Relaxed surfaces of Hf2Te (P4/nmm)

Miller indices refer to the conventional cell with roughly a = 3.6 Å, c = 10.6 Å. A slab's termination, or an adsorbate's site, needn't be the most stable one. Unless it was free, the lattice is the bulk crystal's, which may come from another functional.

A (001) slab (4 Hf and 2 Te atoms), relaxed in r2SCAN+rVV10:
6
Lattice="3.7791 0 0 0 3.7791 0 0 0 22.3613" pbc="T T F"
Te 0.945 0.945 7.477
Hf 2.834 2.834 8.796
Hf 0.945 0.945 10.529
Hf 2.834 2.834 11.832
Hf 0.945 0.945 13.566
Te 2.834 2.834 14.884
